Relaxed structures from a DFT study of an adlayer of SiF on Si/Ti-terminated C54-TiSi2(131) (axes a < b < c)

They can include metastable forms and reference structures, such as a clean host or a free molecule. Learned potentials proposed many of the starting structures, and made any amorphous part.

A slab (F18Si66Ti24), relaxed in rev-vdW-DF2 with the first 36 atoms held:
108
Lattice="11.2998 0 0 -0.3276 9.7828 0 0 0 25" pbc="T T F"
Ti 2.534 0.134 6.02
Si -0.004 1.211 6
Si 8.731 2.317 6.04
Ti 6.192 3.394 6.02
Si 3.653 4.472 6
Si 1.088 5.578 6.04
Ti 9.849 6.655 6.02
Si 7.311 7.733 6
Si 4.746 8.839 6.04
Si 6.667 0.95 6.575
Si 4.103 2.057 6.615
Ti 1.564 3.134 6.596
Si 10.325 4.211 6.575
Si 7.76 5.317 6.615
Ti 5.221 6.395 6.596
Si 2.682 7.472 6.575
Si 0.117 8.578 6.615
Ti 8.879 9.656 6.596
Si 4.083 0.167 8.302
Si 1.518 1.274 8.342
Ti 10.279 2.351 8.322
Si 7.74 3.428 8.302
Si 5.175 4.535 8.342
Ti 2.636 5.612 8.322
Si 0.098 6.689 8.302
Si 8.832 7.796 8.342
Ti 6.294 8.873 8.322
Si 8.189 1.013 8.918
Ti 5.651 2.09 8.898
Si 3.112 3.168 8.878
Si 0.547 4.274 8.918
Ti 9.308 5.351 8.898
Si 6.769 6.428 8.878
Si 4.204 7.535 8.918
Ti 1.666 8.612 8.898
Si 10.427 9.69 8.878
Si 0.517 2.42 10.605
Si 4.175 5.68 10.604
Si 7.832 8.941 10.604
Si 5.554 0.25 10.685
Ti 3.062 1.339 10.662
Si 9.212 3.51 10.685
Ti 6.719 4.601 10.662
Si 1.57 6.771 10.685
Ti 10.377 7.861 10.662
Si 0.972 0.003 11.136
Si 7.161 2.099 11.126
Si 4.63 3.264 11.137
Si 10.818 5.36 11.127
Si 8.287 6.525 11.135
Si 3.176 8.621 11.127
Ti 9.737 1.059 11.248
Ti 2.094 4.319 11.248
Ti 5.752 7.58 11.247
Si 4.561 1.429 12.88
Si 8.219 4.691 12.879
Si 0.577 7.952 12.88
Ti 7.113 0.279 12.965
Si 2.043 2.426 12.962
Ti 10.77 3.54 12.968
Si 5.7 5.688 12.962
Ti 3.128 6.801 12.966
Si 9.359 8.948 12.961
Si 0.08 0.973 13.3
Si 8.554 2.317 13.303
Si 3.737 4.234 13.301
Si 0.912 5.578 13.303
Si 7.395 7.495 13.298
Si 4.57 8.838 13.303
Ti 6.112 3.259 13.858
Ti 9.77 6.52 13.858
Ti 2.128 9.781 13.859
Si 8.703 0.535 14.918
Si 1.06 3.798 14.921
Si 4.717 7.059 14.921
Si 10.452 2.232 15.155
Si 2.806 5.496 15.153
Si 6.465 8.755 15.153
Si 5.588 1.31 15.409
Si 9.244 4.571 15.406
Si 1.602 7.833 15.411
Si 0.615 0.155 15.699
Si 4.271 3.413 15.696
Si 7.928 6.677 15.695
Si 2.298 2.132 15.923
Si 5.956 5.393 15.919
Si 9.615 8.653 15.92
Si 7.489 3.087 16.012
Si -0.154 6.349 16.014
Si 3.505 9.61 16.014
F 8.188 1.489 16.455
F 0.546 4.751 16.457
F 4.203 8.012 16.457
F 10.485 2.366 16.784
F 2.845 5.624 16.782
F 6.503 8.888 16.781
F 5.906 1.464 17.03
F 9.564 4.726 17.027
F 1.921 7.984 17.032
F 0.808 0.284 17.303
F 4.465 3.544 17.3
F 8.121 6.805 17.299
F 3.63 0.276 17.535
F 2.038 2.428 17.485
F 7.288 3.537 17.532
F 5.697 5.686 17.483
F 10.944 6.798 17.534
F 9.354 8.947 17.483

A slab (F18Si66Ti24), relaxed in rev-vdW-DF2 with the first 36 atoms held:
108
Lattice="11.2998 0 0 -0.3276 9.7828 0 0 0 25" pbc="T T F"
Ti 2.534 0.134 6.02
Si -0.004 1.211 6
Si 8.731 2.317 6.04
Ti 6.192 3.394 6.02
Si 3.653 4.472 6
Si 1.088 5.578 6.04
Ti 9.849 6.655 6.02
Si 7.311 7.733 6
Si 4.746 8.839 6.04
Si 6.667 0.95 6.575
Si 4.103 2.057 6.615
Ti 1.564 3.134 6.596
Si 10.325 4.211 6.575
Si 7.76 5.317 6.615
Ti 5.221 6.395 6.596
Si 2.682 7.472 6.575
Si 0.117 8.578 6.615
Ti 8.879 9.656 6.596
Si 4.083 0.167 8.302
Si 1.518 1.274 8.342
Ti 10.279 2.351 8.322
Si 7.74 3.428 8.302
Si 5.175 4.535 8.342
Ti 2.636 5.612 8.322
Si 0.098 6.689 8.302
Si 8.832 7.796 8.342
Ti 6.294 8.873 8.322
Si 8.189 1.013 8.918
Ti 5.651 2.09 8.898
Si 3.112 3.168 8.878
Si 0.547 4.274 8.918
Ti 9.308 5.351 8.898
Si 6.769 6.428 8.878
Si 4.204 7.535 8.918
Ti 1.666 8.612 8.898
Si 10.427 9.69 8.878
Si 0.517 2.42 10.605
Si 4.175 5.681 10.605
Si 7.832 8.941 10.605
Si 5.554 0.249 10.685
Ti 3.062 1.339 10.662
Si 9.212 3.51 10.685
Ti 6.719 4.6 10.662
Si 1.569 6.771 10.685
Ti 10.377 7.861 10.662
Si 0.972 0.003 11.135
Si 7.161 2.099 11.127
Si 4.63 3.264 11.135
Si 10.818 5.36 11.127
Si 8.287 6.525 11.135
Si 3.176 8.621 11.127
Ti 9.737 1.058 11.248
Ti 2.094 4.319 11.247
Ti 5.752 7.58 11.248
Si 4.561 1.431 12.879
Si 8.219 4.691 12.88
Si 0.576 7.952 12.88
Ti 7.113 0.28 12.968
Si 2.043 2.428 12.962
Ti 10.77 3.541 12.968
Si 5.701 5.688 12.961
Ti 3.128 6.801 12.968
Si 9.358 8.949 12.961
Si 0.08 0.974 13.299
Si 8.554 2.317 13.302
Si 3.738 4.235 13.298
Si 0.912 5.578 13.302
Si 7.396 7.496 13.3
Si 4.569 8.84 13.302
Ti 6.113 3.259 13.856
Ti 9.771 6.52 13.857
Ti 2.128 9.781 13.856
Si 8.703 0.538 14.921
Si 1.061 3.799 14.92
Si 4.719 7.059 14.919
Si 10.454 2.232 15.155
Si 2.812 5.492 15.155
Si 6.468 8.754 15.154
Si 5.59 1.311 15.409
Si 9.248 4.572 15.409
Si 1.606 7.833 15.408
Si 0.617 0.156 15.698
Si 4.274 3.418 15.698
Si 7.932 6.678 15.698
Si 2.3 2.135 15.923
Si 5.958 5.395 15.922
Si 9.615 8.657 15.923
Si 7.491 3.091 16.011
Si -0.151 6.352 16.012
Si 3.505 9.612 16.01
F 8.19 1.493 16.455
F 0.548 4.755 16.456
F 4.205 8.015 16.454
F 10.489 2.365 16.784
F 2.847 5.627 16.783
F 6.504 8.886 16.783
F 5.91 1.462 17.03
F 9.568 4.724 17.03
F 1.925 7.984 17.029
F 0.812 0.283 17.303
F 4.469 3.543 17.302
F 8.126 6.805 17.303
F 3.63 0.279 17.531
F 2.039 2.43 17.485
F 7.289 3.539 17.532
F 5.697 5.689 17.485
F 10.947 6.801 17.533
F 9.355 8.951 17.486
